Computed properties of BiSbP2Te6 (Cm)

BiSbP2Te6 was built from SbAsTe3 (C2/m; itself a constructed crystal) by replacing As by P, then replacing 50% of the Sb by Bi in an ordered pattern.

Method
r2SCAN+D3(BJ): meta-GGA DFT (VASP), gave the structure

Computing times, on virtual CPUs of a shared Intel Xeon server
Method | k-points | One run
r2SCAN+D3(BJ) (VASP) | 8×8×3 | not given
r2SCAN+D3(BJ) (GPAW) | 8×8×3 | 11 min on 8 CPUs
OFR2 (VASP) | 8×8×3 | not given
HSE06+D3(BJ) (VASP) | 8×8×4 | not given
One run is the wall time to compute the 10-atom cell from scratch, at fixed geometry with those k-points, plus any analysis of its bands, orbitals and charges, which differs between methods. HSE06+D3(BJ) (VASP) takes its exact exchange from every second k-point along each axis.

The formation energy's elemental references include orthorhombic P.

Structure
The crystal is monoclinic (Cm). Its primitive cell in fractional coordinates:
a, b, c = 7.574, 7.574, 10.419 Å; α, β, γ = 97.53°, 97.53°, 31.45°
P 0.3787 0.3787 0.5613
P 0.6205 0.6205 0.445
Bi 0.1958 0.1958 0.1383
Sb 0.8042 0.8042 0.8575
Te 0.032 0.032 0.3149
Te 0.9669 0.9669 0.6896
Te 0.2242 0.2242 0.6487
Te 0.775 0.775 0.3594
Te 0.3859 0.3859 0.0488
Te 0.6169 0.6169 0.9365

Properties
Formation energy (eV/atom): r2SCAN+D3(BJ) gives 0.023
Volume per atom (Å³): r2SCAN+D3(BJ) gives 30.89

Stability
In r2SCAN+D3(BJ) it is unstable against its elements.